Relaxed structures: P2/c Lu2WO6(001) on P4/mbm KAlF4(001)

2 cells of Lu2WO6(001) on 3 of KAlF4(001), with [010] along [100]; the film is strained by +0.2% and −4.4% in the plane and +2.1% along its normal. The learned potential PET-MAD placed the film on the substrate, for up to three pairs of terminations. DFT then relaxed up to 6 Å on each side of the interface, with the rest of the substrate held and the rest of the film rigid, and the same atoms of each slab alone.

The interface (18 Al, 72 F, 18 K, 32 Lu, 96 O and 16 W atoms), relaxed in r2SCAN+rVV10:
252
Lattice="4.9816 0 0 0 14.9447 0 0 0 56" pbc="T T F"
K 4.971 2.484 7.57
K 4.971 7.466 7.57
K 4.971 12.448 7.57
F 2.482 2.501 8.225
F 4.96 4.974 8.225
F 2.482 7.482 8.225
F 4.96 9.956 8.225
F 2.482 12.464 8.225
F 4.96 14.937 8.225
Al 4.971 0 9.997
F 1.517 0.964 9.994
F 4.023 1.542 9.995
Al 2.48 2.493 9.997
F 0.935 3.437 9.997
F 3.441 4.021 10.016
Al 4.971 4.981 9.997
F 1.517 5.946 9.994
F 4.023 6.524 9.995
Al 2.48 7.474 9.997
F 0.935 8.418 9.997
F 3.441 9.003 10.016
Al 4.971 9.963 9.997
F 1.517 10.927 9.994
F 4.023 11.505 9.995
Al 2.48 12.456 9.997
F 0.935 13.4 9.997
F 3.441 13.985 10.016
F 4.978 0.007 11.768
F 2.476 2.484 11.768
F 4.978 4.989 11.768
F 2.476 7.465 11.768
F 4.978 9.97 11.768
F 2.476 12.447 11.768
K 2.491 0 13.078
K 0 2.491 13.078
K 2.491 4.982 13.078
K 0 7.472 13.078
K 2.491 9.963 13.078
K 0 12.454 13.078
F 0 0 14.372
F 2.491 2.491 14.372
F 0 4.982 14.372
F 2.491 7.472 14.372
F 0 9.963 14.372
F 2.491 12.454 14.372
Al 0 0 16.14
F 1.546 0.945 16.14
F 4.037 1.546 16.14
Al 2.491 2.491 16.14
F 0.945 3.436 16.14
F 3.436 4.037 16.14
Al 0 4.982 16.14
F 1.546 5.926 16.14
F 4.037 6.527 16.14
Al 2.491 7.472 16.14
F 0.945 8.417 16.14
F 3.436 9.018 16.14
Al 0 9.963 16.14
F 1.546 10.908 16.14
F 4.037 11.509 16.14
Al 2.491 12.454 16.14
F 0.945 13.399 16.14
F 3.436 14 16.14
F 0 0 17.909
F 2.491 2.491 17.909
F 0 4.982 17.909
F 2.491 7.472 17.909
F 0 9.963 17.909
F 2.491 12.454 17.909
K 2.491 0 19.202
K 0 2.491 19.202
K 2.491 4.982 19.202
K 0 7.472 19.202
K 2.491 9.963 19.202
K 0 12.454 19.202
F 4.767 10.035 20.386
F 2.688 12.597 20.429
F 4.83 0.277 20.607
F 2.698 2.497 20.629
F 4.789 5.077 20.64
F 2.757 7.211 20.557
F 1 8.429 21.788
F 1.566 10.93 21.844
F 0.974 13.467 22.011
F 0.93 3.433 22.129
Al 0.049 9.964 22.13
Al 2.491 12.446 22.179
Al 4.98 0.016 22.344
F 1.534 0.997 22.334
F 1.505 5.88 22.334
Al 2.472 7.457 22.268
F 3.516 8.942 22.274
F 4.016 11.478 22.29
Al 2.475 2.515 22.375
Al 4.967 4.957 22.391
F 3.458 13.988 22.357
F 3.432 4.02 22.549
F 3.96 1.539 22.698
F 3.983 6.429 22.723
F 0.327 10.007 23.837
F 2.064 7.665 23.92
F 2.264 12.328 23.911
F 0.165 14.805 24.079
F 2.165 2.657 24.193
F 0.2 4.594 24.259
K 2.863 9.888 24.668
K 2.645 14.716 24.731
K 2.831 5.682 25.072
O 4.39 7.796 25.563
Lu 0.737 3.019 25.811
O 1.554 1.217 26.48
O 4.08 13.813 26.654
O 4.209 1.866 26.792
O 1.486 9.551 26.758
O 1.366 6.732 26.953
W 0.253 8.204 27.009
Lu 0.143 11.793 27
O 4.108 9.981 27.124
O 1.406 13.676 27.137
W 0.19 0.211 27.321
O 1.711 3.878 27.352
Lu 2.738 2.315 28.386
O 4.007 7.65 28.419
O 1.419 11.517 28.605
O 3.85 0.267 28.729
Lu 2.425 6.175 28.681
Lu 2.702 9.784 28.655
O 1.276 0.629 28.93
O 3.871 4.348 28.888
O 3.98 11.962 28.904
Lu 2.49 13.53 28.91
O 1.497 8.133 29.144
O 0.81 5.722 30.049
O 1.591 3.08 30.285
W 0.083 4.07 30.275
O 4.165 9.858 30.331
W 0.273 11.522 30.296
O 0.804 13.298 30.308
O 4.017 2.369 30.404
Lu 4.944 7.844 30.524
Lu 4.881 0.394 30.632
O 1.669 10.427 30.748
O 3.29 6.412 30.966
O 3.287 13.912 30.992
O 4.677 4.242 32.046
O 4.677 11.714 32.046
O 1.261 0.257 32.26
O 1.261 7.729 32.26
Lu 3.017 2.876 32.362
Lu 3.017 10.349 32.362
O 3.763 0.86 32.611
O 3.763 8.332 32.611
O 2.139 4.92 32.744
W 2.695 6.652 32.719
O 2.139 12.392 32.744
W 2.695 14.125 32.719
O 1.643 2.528 33.97
O 4.078 6.306 34.021
O 1.643 10 33.97
O 4.078 13.778 34.021
Lu 0.259 0.892 34.23
Lu 0.528 4.627 34.229
Lu 0.259 8.365 34.23
Lu 0.528 12.1 34.229
O 4.08 2.95 34.439
O 4.08 10.423 34.439
O 1.639 6.726 34.488
O 1.639 14.199 34.488
W 2.697 2.608 35.74
O 2.135 4.337 35.717
W 2.697 10.08 35.74
O 2.135 11.809 35.717
O 3.767 0.922 35.853
O 3.767 8.395 35.853
Lu 3.017 6.382 36.095
Lu 3.017 13.854 36.095
O 1.268 1.524 36.197
O 1.268 8.996 36.197
O 4.674 5.014 36.417
O 4.674 12.486 36.417
O 3.221 2.809 37.52
O 3.221 10.281 37.52
O 1.653 6.295 37.739
O 1.653 13.768 37.739
Lu 4.881 1.441 37.84
Lu 4.881 8.913 37.84
O 4.131 6.897 38.088
O 4.131 14.369 38.088
O 0.777 3.487 38.221
W 0.219 5.218 38.197
O 0.777 10.959 38.221
W 0.219 12.69 38.197
O 1.275 1.095 39.446
O 1.275 8.567 39.446
O 3.819 4.873 39.499
O 3.819 12.345 39.499
Lu 2.387 3.193 39.704
Lu 2.656 6.93 39.709
Lu 2.387 10.665 39.704
Lu 2.656 14.402 39.709
O 3.819 1.516 39.913
O 3.819 8.988 39.913
O 1.275 5.293 39.966
O 1.275 12.766 39.966
W 0.218 1.175 41.218
O 0.779 2.904 41.192
W 0.218 8.647 41.218
O 0.779 10.376 41.192
O 4.13 6.964 41.33
O 4.13 14.436 41.33
Lu 4.877 4.947 41.572
Lu 4.877 12.419 41.572
O 1.649 0.094 41.675
O 1.649 7.566 41.675
O 3.223 3.575 41.893
O 3.223 11.047 41.893
O 4.635 1.366 42.98
O 4.635 8.838 42.98
O 1.34 4.952 43.183
O 1.34 12.425 43.183
Lu 2.968 7.438 43.367
Lu 2.968 14.911 43.367
O 2.112 2.044 43.611
W 2.675 3.782 43.646
O 3.813 5.425 43.611
O 2.112 9.516 43.611
W 2.675 11.254 43.646
O 3.813 12.897 43.611
O 1.546 7.213 44.935
O 1.546 14.686 44.935
Lu 0.539 1.691 45.103
O 3.849 3.337 45.134
Lu 0.539 9.163 45.103
O 3.849 10.809 45.134
O 1.404 3.814 45.328
Lu 0.221 5.617 45.287
O 1.404 11.286 45.328
Lu 0.221 13.089 45.287
O 3.986 0.194 45.524
O 3.986 7.666 45.524
O 3.814 5.484 46.839
O 3.814 12.957 46.839
O 1.905 1.564 46.864
Lu 2.617 3.788 46.935
W 2.723 7.227 46.943
O 1.905 9.037 46.864
Lu 2.617 11.26 46.935
W 2.723 14.699 46.943
O 1.472 5.89 47.272
O 1.472 13.363 47.272
O 3.465 0.181 48.42
O 3.465 7.653 48.42

The strained slab of P2/c Lu2WO6(001) alone (32 Lu, 96 O and 16 W atoms), relaxed in r2SCAN+rVV10:
144
Lattice="4.9816 0 0 0 14.9447 0 0 0 36" pbc="T T F"
O 4.501 0.201 6.588
O 4.501 7.672 6.588
O 1.491 1.93 7.77
O 1.491 9.4 7.769
W 0.23 0.598 8.091
Lu 0.315 4.029 8.077
W 0.23 8.069 8.09
Lu 0.314 11.503 8.078
O 4.138 2.338 8.214
O 1.026 6.247 8.175
O 4.139 9.811 8.214
O 1.027 13.72 8.175
O 3.919 0.148 9.485
O 3.919 7.62 9.485
Lu 2.708 2.193 9.713
O 1.538 4.006 9.653
Lu 2.708 9.665 9.712
O 1.538 11.478 9.653
O 4.065 4.488 9.844
O 4.065 11.961 9.843
Lu 2.393 6.123 9.903
Lu 2.393 13.595 9.903
O 1.391 0.6 10.073
O 1.391 8.072 10.073
W 0.271 4.034 11.327
W 0.271 11.507 11.327
O 4.118 2.393 11.371
O 0.819 5.782 11.36
O 4.118 9.865 11.37
O 0.819 13.254 11.359
Lu 4.94 0.371 11.612
Lu 4.94 7.843 11.611
O 1.618 2.872 11.791
O 1.618 10.345 11.791
O 3.286 6.452 11.985
O 3.286 13.924 11.985
O 4.704 4.239 13.078
O 4.704 11.712 13.078
O 1.288 0.254 13.293
O 1.288 7.727 13.293
Lu 3.044 2.874 13.394
Lu 3.044 10.346 13.394
O 3.789 0.857 13.644
O 3.789 8.329 13.644
O 2.166 4.917 13.776
W 2.722 6.65 13.752
O 2.166 12.39 13.776
W 2.722 14.122 13.752
O 1.669 2.525 15.002
O 1.669 9.998 15.002
O 4.105 6.303 15.054
O 4.105 13.775 15.054
Lu 0.285 0.89 15.263
Lu 0.554 4.625 15.262
Lu 0.285 8.362 15.263
Lu 0.554 12.097 15.262
O 4.106 2.948 15.472
O 1.665 6.724 15.521
O 4.106 10.42 15.472
O 1.665 14.196 15.521
O 2.162 4.335 16.749
O 2.162 11.807 16.749
W 2.724 2.605 16.773
W 2.724 10.077 16.773
O 3.794 0.92 16.885
O 3.794 8.392 16.885
Lu 3.043 6.379 17.128
Lu 3.043 13.852 17.128
O 1.294 1.521 17.23
O 1.294 8.994 17.23
O 4.701 5.011 17.45
O 4.701 12.483 17.45
O 3.248 2.806 18.552
O 3.248 10.278 18.552
O 1.679 6.293 18.771
O 1.679 13.765 18.771
Lu 4.908 1.438 18.872
Lu 4.908 8.911 18.872
O 4.158 6.894 19.12
O 4.158 14.366 19.12
W 0.245 5.216 19.229
W 0.245 12.688 19.229
O 0.803 3.484 19.253
O 0.803 10.956 19.253
O 1.301 1.092 20.478
O 3.845 4.87 20.532
O 1.301 8.565 20.478
O 3.845 12.342 20.532
Lu 2.414 3.19 20.737
Lu 2.682 6.927 20.742
Lu 2.414 10.663 20.737
Lu 2.682 14.399 20.742
O 3.845 1.513 20.946
O 3.845 8.985 20.946
O 1.301 5.291 20.999
O 1.301 12.763 20.999
O 0.805 2.901 22.225
O 0.805 10.374 22.225
W 0.244 1.172 22.25
W 0.244 8.645 22.25
O 4.157 6.961 22.363
O 4.157 14.434 22.363
Lu 4.904 4.944 22.605
Lu 4.904 12.417 22.605
O 1.675 0.091 22.707
O 1.675 7.564 22.707
O 3.25 3.572 22.926
O 3.25 11.045 22.926
O 4.661 1.363 24.012
O 4.661 8.836 24.012
O 1.366 4.95 24.216
O 1.366 12.422 24.216
Lu 2.994 7.436 24.4
Lu 2.994 14.908 24.4
O 2.139 2.041 24.644
O 3.839 5.422 24.644
O 2.139 9.514 24.644
O 3.839 12.895 24.644
W 2.701 3.779 24.678
W 2.701 11.252 24.678
O 1.572 7.211 25.967
O 1.572 14.683 25.967
Lu 0.565 1.688 26.135
Lu 0.565 9.16 26.135
O 3.875 3.334 26.166
O 3.875 10.807 26.166
Lu 0.247 5.614 26.32
Lu 0.247 13.087 26.32
O 1.43 3.811 26.361
O 1.43 11.284 26.361
O 4.012 0.191 26.557
O 4.012 7.663 26.557
O 1.932 1.562 27.897
O 3.84 5.482 27.872
O 1.932 9.034 27.897
O 3.84 12.954 27.872
Lu 2.643 3.785 27.968
W 2.75 7.224 27.975
Lu 2.643 11.258 27.968
W 2.75 14.697 27.975
O 1.498 5.888 28.305
O 1.498 13.36 28.305
O 3.492 0.178 29.453
O 3.492 7.651 29.453

The interface (18 Al, 72 F, 18 K, 32 Lu, 96 O and 16 W atoms), relaxed in r2SCAN+rVV10:
252
Lattice="4.9816 0 0 0 14.9447 0 0 0 53.76" pbc="T T F"
K 4.971 2.484 7.052
K 4.971 7.466 7.052
K 4.971 12.448 7.052
F 2.482 2.501 7.707
F 4.96 4.974 7.707
F 2.482 7.482 7.707
F 4.96 9.956 7.707
F 2.482 12.464 7.707
F 4.96 14.937 7.707
Al 4.971 0 9.479
F 1.517 0.964 9.476
F 4.023 1.542 9.477
Al 2.48 2.493 9.479
F 0.935 3.437 9.479
F 3.441 4.021 9.498
Al 4.971 4.981 9.479
F 1.517 5.946 9.476
F 4.023 6.524 9.477
Al 2.48 7.474 9.479
F 0.935 8.418 9.479
F 3.441 9.003 9.498
Al 4.971 9.963 9.479
F 1.517 10.927 9.476
F 4.023 11.505 9.477
Al 2.48 12.456 9.479
F 0.935 13.4 9.479
F 3.441 13.985 9.498
F 4.978 0.007 11.25
F 4.978 4.989 11.25
F 4.978 9.97 11.25
F 2.476 2.484 11.25
F 2.476 7.465 11.25
F 2.476 12.447 11.25
K 2.491 0 12.56
K 0 2.491 12.56
K 2.491 4.982 12.56
K 0 7.472 12.56
K 2.491 9.963 12.56
K 0 12.454 12.56
F 0 0 13.854
F 2.491 2.491 13.854
F 0 4.982 13.854
F 2.491 7.472 13.854
F 0 9.963 13.854
F 2.491 12.454 13.854
Al 0 0 15.622
F 1.546 0.945 15.622
F 4.037 1.546 15.622
Al 2.491 2.491 15.622
F 0.945 3.436 15.622
F 3.436 4.037 15.622
Al 0 4.982 15.622
F 1.546 5.926 15.622
F 4.037 6.527 15.622
Al 2.491 7.472 15.622
F 0.945 8.417 15.622
F 3.436 9.018 15.622
Al 0 9.963 15.622
F 1.546 10.908 15.622
F 4.037 11.509 15.622
Al 2.491 12.454 15.622
F 0.945 13.399 15.622
F 3.436 14 15.622
F 0 0 17.391
F 2.491 2.491 17.391
F 0 4.982 17.391
F 2.491 7.472 17.391
F 0 9.963 17.391
F 2.491 12.454 17.391
K 2.491 0 18.684
K 0 2.491 18.684
K 2.491 4.982 18.684
K 0 7.472 18.684
K 2.491 9.963 18.684
K 0 12.454 18.684
F 2.277 7.51 19.874
F 0.267 4.749 20.016
F 0.247 10.002 19.952
F 2.243 2.536 20.095
F 2.303 12.625 20.094
F 0.242 14.839 20.11
F 4.078 6.542 21.255
F 3.461 9.083 21.384
F 4.074 1.611 21.459
F 4.006 11.499 21.538
F 3.487 4.083 21.64
Al 2.564 7.512 21.602
Al 0.041 5.033 21.738
Al 4.981 9.979 21.699
Al 0.03 0.126 21.848
Al 2.557 2.565 21.843
F 1.582 6.008 21.778
Al 2.522 12.526 21.83
F 3.504 14.074 21.812
F 1.03 8.508 21.85
F 1.457 11.037 21.908
F 1.587 1.043 22.019
F 1.065 3.55 22.18
F 1.011 13.558 22.187
F 2.925 7.583 23.285
F 4.75 5.31 23.427
F 4.742 9.79 23.526
F 2.853 12.363 23.53
F 4.757 0.504 23.634
F 3.006 2.493 23.59
K 2.244 9.994 24.068
K 2.264 5.313 24.242
K 2.185 14.57 24.292
Lu 4.293 1.887 25.519
O 0.778 3.694 25.77
Lu 4.483 8.787 25.751
O 0.271 6.578 25.933
O 1.067 11.324 25.879
O 2.625 8.117 26.003
O 0.146 13.974 25.95
O 3.37 3.742 26.173
O 3.642 10.804 26.218
O 2.549 1.104 26.283
W 4.74 4.978 26.623
W 4.733 12.333 26.59
O 0.177 1.739 27.528
O 0.521 9.122 27.578
O 3.178 12.917 27.615
Lu 2.006 2.92 27.71
O 3.392 5.703 27.714
Lu 1.845 7.215 27.782
Lu 2.126 10.644 27.823
Lu 1.763 14.613 27.814
O 0.818 4.888 28.111
O 0.677 12.371 28.177
O 3.061 8.752 28.473
O 2.796 1.184 28.763
O 0.204 7.321 29.343
O 0.127 14.807 29.264
W 4.49 1.609 29.423
O 3.471 3.382 29.361
W 4.593 9.052 29.465
O 3.559 10.842 29.491
O 0.929 2.747 29.836
Lu 4.23 5.306 29.795
O 1.039 10.185 29.824
Lu 4.207 12.812 29.815
O 2.602 6.653 30.133
O 2.517 14.049 30.101
O 4.026 1.401 31.2
O 4.026 8.873 31.2
O 0.609 5.386 31.415
O 0.609 12.858 31.415
Lu 2.365 2.766 31.516
Lu 2.365 10.239 31.516
O 3.111 4.783 31.765
O 3.111 12.256 31.765
O 1.487 0.723 31.898
W 2.043 6.463 31.874
O 1.487 8.195 31.898
W 2.043 13.935 31.874
O 0.991 3.115 33.124
O 0.991 10.587 33.124
O 3.426 6.809 33.175
O 3.426 14.282 33.175
Lu 4.857 1.016 33.383
Lu 4.588 4.751 33.385
Lu 4.857 8.488 33.383
Lu 4.588 12.223 33.385
O 3.428 2.692 33.594
O 0.987 6.389 33.643
O 3.428 10.165 33.594
O 0.987 13.861 33.643
O 1.483 1.306 34.871
W 2.046 3.035 34.894
O 1.483 8.778 34.871
W 2.046 10.508 34.894
O 3.115 4.72 35.007
O 3.115 12.193 35.007
Lu 2.365 6.733 35.25
Lu 2.365 14.206 35.25
O 0.616 4.119 35.352
O 0.616 11.591 35.352
O 4.022 0.629 35.572
O 4.022 8.102 35.572
O 2.569 2.834 36.674
O 2.569 10.306 36.674
O 1.001 6.82 36.893
O 1.001 14.292 36.893
Lu 4.229 4.202 36.994
Lu 4.229 11.674 36.994
O 3.479 6.218 37.242
O 3.479 13.691 37.242
W 4.548 0.425 37.351
O 0.125 2.156 37.375
W 4.548 7.897 37.351
O 0.125 9.629 37.375
O 0.623 4.548 38.6
O 0.623 12.02 38.6
O 3.167 0.77 38.654
O 3.167 8.242 38.654
Lu 1.736 2.45 38.859
Lu 2.004 6.185 38.864
Lu 1.736 9.922 38.859
Lu 2.004 13.658 38.864
O 0.623 0.35 39.121
O 3.167 4.127 39.068
O 0.623 7.822 39.121
O 3.167 11.6 39.068
O 0.127 2.739 40.346
O 0.127 10.211 40.346
W 4.548 4.468 40.372
W 4.548 11.94 40.372
O 3.478 6.151 40.484
O 3.478 13.624 40.484
Lu 4.225 0.696 40.726
Lu 4.225 8.168 40.726
O 0.997 5.549 40.829
O 0.997 13.021 40.829
O 2.571 2.068 41.048
O 2.571 9.54 41.048
O 4.018 4.267 42.127
O 4.018 11.739 42.127
O 0.61 0.741 42.418
O 0.61 8.213 42.418
Lu 2.394 5.646 42.478
Lu 2.394 13.119 42.478
O 3.104 0.199 42.766
W 2.015 1.87 42.814
O 3.104 7.671 42.766
W 2.015 9.342 42.814
O 1.497 3.63 42.883
O 1.497 11.102 42.883
O 3.422 2.24 44.089
O 3.422 9.713 44.089
O 0.996 5.975 44.182
O 0.996 13.447 44.182
Lu 4.826 3.854 44.432
Lu 4.826 11.326 44.432
Lu 4.541 0.244 44.483
O 3.436 5.622 44.529
Lu 4.541 7.716 44.483
O 3.436 13.094 44.529
O 1.082 1.811 44.606
O 1.082 9.283 44.606
W 1.991 6.137 45.795
W 1.991 13.61 45.795
O 3.026 0.191 46.154
Lu 2.531 2.37 46.204
O 3.026 7.663 46.154
Lu 2.531 9.843 46.204
O 4.401 3.109 46.325
O 4.401 10.581 46.325
O 0.568 6.997 46.427
O 0.568 14.469 46.427
O 1.931 4.536 46.575
O 1.931 12.009 46.575

The strained slab of P2/c Lu2WO6(001) alone (32 Lu, 96 O and 16 W atoms), relaxed in r2SCAN+rVV10:
144
Lattice="4.9816 0 0 0 14.9447 0 0 0 34.56" pbc="T T F"
O 1.084 3.953 7.037
O 1.084 11.425 7.037
O 2.318 0.359 7.079
O 4.848 6.49 7.096
O 2.318 7.831 7.079
O 4.848 13.962 7.096
Lu 4.129 1.146 7.226
Lu 4.129 8.618 7.226
O 3.613 3.289 7.347
O 3.613 10.761 7.347
W 4.67 4.814 7.719
W 4.67 12.286 7.719
O 0.597 1.631 8.806
O 0.597 9.104 8.806
O 3.17 5.311 8.923
Lu 1.793 7.082 8.934
O 3.17 12.784 8.923
Lu 1.793 14.555 8.934
Lu 2.099 3.203 8.965
Lu 2.099 10.675 8.965
O 3.206 1.216 9.31
O 0.647 4.886 9.321
O 3.206 8.688 9.31
O 0.646 12.358 9.321
O 0.142 7.273 10.494
O 0.142 14.745 10.494
W 4.612 1.569 10.591
W 4.612 9.041 10.591
O 3.534 3.251 10.659
O 3.534 10.723 10.659
O 1.056 2.674 10.997
Lu 4.207 5.285 10.959
O 1.056 10.146 10.997
Lu 4.207 12.758 10.959
O 2.604 6.666 11.274
O 2.604 14.138 11.274
O 4.063 1.383 12.356
O 4.063 8.856 12.356
O 0.647 5.368 12.57
O 0.647 12.841 12.57
Lu 2.403 2.749 12.672
Lu 2.403 10.221 12.672
O 3.148 4.766 12.921
O 3.148 12.238 12.921
W 2.081 6.445 13.029
W 2.081 13.918 13.029
O 1.525 0.705 13.054
O 1.525 8.178 13.054
O 1.029 3.097 14.28
O 3.464 6.792 14.331
O 1.029 10.57 14.28
O 3.464 14.264 14.331
Lu 4.895 0.998 14.539
Lu 4.626 4.733 14.54
Lu 4.895 8.47 14.539
Lu 4.626 12.205 14.54
O 3.466 2.675 14.749
O 3.466 10.147 14.749
O 1.025 6.371 14.798
O 1.025 13.844 14.798
O 1.521 1.288 16.027
O 1.521 8.76 16.027
W 2.083 3.018 16.05
W 2.083 10.49 16.05
O 3.153 4.703 16.163
O 3.153 12.175 16.163
Lu 2.402 6.716 16.405
Lu 2.402 14.188 16.405
O 0.654 4.101 16.507
O 0.654 11.574 16.507
O 4.06 0.612 16.727
O 4.06 8.084 16.727
O 2.607 2.817 17.83
O 2.607 10.289 17.83
O 1.038 6.802 18.049
O 1.038 14.274 18.049
Lu 4.267 4.184 18.15
Lu 4.267 11.657 18.15
O 3.517 6.201 18.398
O 3.517 13.673 18.398
W 4.586 0.407 18.507
O 0.163 2.139 18.531
W 4.586 7.879 18.507
O 0.163 9.611 18.531
O 3.205 0.753 19.81
O 0.66 4.53 19.756
O 3.205 8.225 19.81
O 0.66 12.003 19.756
Lu 1.773 2.432 20.014
Lu 2.041 6.168 20.019
Lu 1.773 9.905 20.014
Lu 2.041 13.64 20.019
O 3.204 4.109 20.223
O 3.204 11.582 20.223
O 0.661 0.332 20.276
O 0.661 7.804 20.276
O 0.165 2.721 21.502
W 4.585 4.45 21.528
O 0.165 10.194 21.502
W 4.585 11.923 21.528
O 3.516 6.134 21.64
O 3.516 13.606 21.64
Lu 4.263 0.678 21.882
Lu 4.263 8.151 21.882
O 1.035 5.531 21.985
O 1.035 13.004 21.985
O 2.609 2.05 22.203
O 2.609 9.523 22.203
O 4.056 4.249 23.283
O 4.056 11.722 23.283
O 0.647 0.723 23.574
Lu 2.432 5.629 23.634
O 0.647 8.195 23.574
Lu 2.432 13.101 23.634
O 3.142 0.181 23.921
O 3.142 7.653 23.921
W 2.053 1.852 23.969
O 1.534 3.613 24.038
W 2.053 9.324 23.969
O 1.534 11.085 24.038
O 3.46 2.223 25.245
O 3.46 9.695 25.245
O 1.034 5.957 25.338
O 1.034 13.43 25.338
Lu 4.579 0.226 25.638
Lu 4.864 3.836 25.588
Lu 4.579 7.699 25.638
Lu 4.864 11.309 25.588
O 3.474 5.604 25.684
O 3.474 13.076 25.684
O 1.12 1.793 25.762
O 1.12 9.266 25.762
W 2.028 6.12 26.951
W 2.028 13.592 26.951
O 3.064 0.173 27.31
O 3.064 7.646 27.31
Lu 2.569 2.353 27.36
Lu 2.569 9.825 27.36
O 4.439 3.091 27.48
O 4.439 10.563 27.48
O 0.606 6.979 27.582
O 0.606 14.451 27.582
O 1.968 4.519 27.731
O 1.968 11.991 27.731
